Relaxed surfaces of AlN (P63mc)

Miller indices refer to the conventional cell with roughly a = 3.1 Å, c = 5.0 Å. A slab's termination, or an adsorbate's site, needn't be the most stable one. Unless it was free, the lattice is the bulk crystal's, which may come from another functional.

A (10-10) slab (16 Al and 16 N atoms), relaxed in r2SCAN with the first 8 atoms held:
32
Lattice="3.1069 0 0 0 4.9787 0 0 0 33.6513" pbc="T T F"
N 0 1.899 15.032
Al 0 4.978 15.032
Al 1.553 2.489 15.929
N 1.553 4.389 15.929
N 1.553 1.899 17.723
Al 1.553 4.978 17.723
Al 0 2.489 18.619
N 0 4.389 18.619
N 1.553 1.875 7.013
Al 1.553 0.126 7.215
Al 0 2.46 7.775
N 0 4.361 7.85
Al 0 0.012 9.69
N 0 1.9 9.654
Al 1.553 2.479 10.533
N 1.553 4.385 10.548
Al 1.553 0.003 12.347
N 1.553 1.9 12.341
Al 0 2.488 13.236
N 0 4.389 13.237
N 0 1.899 20.414
Al 0 4.977 20.416
Al 1.553 2.492 21.304
N 1.553 4.389 21.31
N 1.553 1.896 23.103
Al 1.553 4.968 23.118
Al 0 2.502 23.961
N 0 4.389 23.997
N 0 1.872 25.801
Al 0 4.949 25.876
Al 1.553 2.616 26.436
N 1.553 4.364 26.639
